Relaxed crystal structures

NiAs (P63/mmc), relaxed in PBE:
{"group": "P6_3/mmc", "cell": {"a": 3.648, "c": 5.039}, "sites": [["Ni", "2a", 0, 0, 0], ["As", "2c", "1/3", "2/3", 0.25]]}

BaNi2As2 (I4/mmm), relaxed in PBE:
{"group": "I4/mmm", "cell": {"a": 4.137, "c": 11.89}, "sites": [["Ba", "2a", 0, 0, 0], ["Ni", "4d", 0, 0.5, 0.25], ["As", "4e", 0, 0, 0.346]]}

KNi2As2 (I4/mmm), relaxed in PBE:
{"group": "I4/mmm", "cell": {"a": 4.051, "c": 12.578}, "sites": [["K", "2a", 0, 0, 0], ["Ni", "4d", 0, 0.5, 0.25], ["As", "4e", 0, 0, 0.3429]]}

LaNiAsO (P4/nmm), relaxed in PBE:
{"group": "P4/nmm", "origin": 2, "cell": {"a": 4.135, "c": 8.26}, "sites": [["La", "2c", 0.25, 0.25, 0.1456], ["Ni", "2b", 0.75, 0.25, 0.5], ["As", "2c", 0.25, 0.25, 0.6359], ["O", "2a", 0.75, 0.25, 0]]}

CsBaNi4As4 (P4/mmm), relaxed in PBE:
{"group": "P4/mmm", "cell": {"a": 4.098, "c": 13.067}, "sites": [["Cs", "1a", 0, 0, 0], ["Ba", "1d", 0.5, 0.5, 0.5], ["Ni", "4i", 0, 0.5, 0.2696], ["As", "2h", 0.5, 0.5, 0.1819], ["As", "2g", 0, 0, 0.3583]]}

CsCaNi4As4 (P4/mmm), relaxed in PBE:
{"group": "P4/mmm", "cell": {"a": 4.067, "c": 12.224}, "sites": [["Cs", "1a", 0, 0, 0], ["Ca", "1d", 0.5, 0.5, 0.5], ["Ni", "4i", 0, 0.5, 0.2924], ["As", "2h", 0.5, 0.5, 0.1947], ["As", "2g", 0, 0, 0.3884]]}

CsCaPd4As4 (P4/mmm), relaxed in PBE:
{"group": "P4/mmm", "cell": {"a": 4.363, "c": 12.145}, "sites": [["Cs", "1a", 0, 0, 0], ["Ca", "1d", 0.5, 0.5, 0.5], ["Pd", "4i", 0, 0.5, 0.2897], ["As", "2h", 0.5, 0.5, 0.1857], ["As", "2g", 0, 0, 0.3937]]}

Cs2Ni4As3P (P4mm), relaxed in PBE:
{"group": "P4mm", "cell": {"a": 4.026, "c": 14.126}, "sites": [["Cs", "1a", 0, 0, 0], ["As", "1b", 0.5, 0.5, 0.1713], ["Ni", "2c", 0.5, 0, 0.2546], ["As", "1a", 0, 0, 0.3379], ["Cs", "1b", 0.5, 0.5, 0.5071], ["As", "1a", 0, 0, 0.6759], ["Ni", "2c", 0.5, 0, 0.7614], ["P", "1b", 0.5, 0.5, 0.8294]]}

LaNi2As2 (P4/nmm), relaxed in PBE:
{"group": "P4/nmm", "origin": 2, "cell": {"a": 4.261, "c": 9.53}, "sites": [["La", "2c", 0.25, 0.25, 0.2469], ["Ni", "2a", 0.75, 0.25, 0], ["As", "2c", 0.25, 0.25, 0.8717], ["As", "2b", 0.75, 0.25, 0.5], ["Ni", "2c", 0.25, 0.25, 0.6166]]}

Cs2Ni3RhAs4 (P-4m2), relaxed in PBE:
{"group": "P-4m2", "cell": {"a": 4.08, "c": 14.334}, "sites": [["Ni", "1a", 0, 0, 0], ["Rh", "1b", 0.5, 0.5, 0], ["Ni", "1c", 0.5, 0.5, 0.5], ["Ni", "1d", 0, 0, 0.5], ["As", "2g", 0, 0.5, 0.0885], ["As", "2g", 0, 0.5, 0.4205], ["Cs", "2g", 0, 0.5, 0.745]]}

CsSrNi4As4 (P4/mmm), relaxed in PBE:
{"group": "P4/mmm", "cell": {"a": 4.099, "c": 12.543}, "sites": [["Cs", "1a", 0, 0, 0], ["Sr", "1d", 0.5, 0.5, 0.5], ["Ni", "4i", 0, 0.5, 0.2816], ["As", "2h", 0.5, 0.5, 0.1896], ["As", "2g", 0, 0, 0.3742]]}

RbBaNi4As4 (P4/mmm), relaxed in PBE:
{"group": "P4/mmm", "cell": {"a": 4.089, "c": 12.673}, "sites": [["Rb", "1a", 0, 0, 0], ["Ba", "1d", 0.5, 0.5, 0.5], ["Ni", "4i", 0, 0.5, 0.2616], ["As", "2h", 0.5, 0.5, 0.1706], ["As", "2g", 0, 0, 0.3538]]}
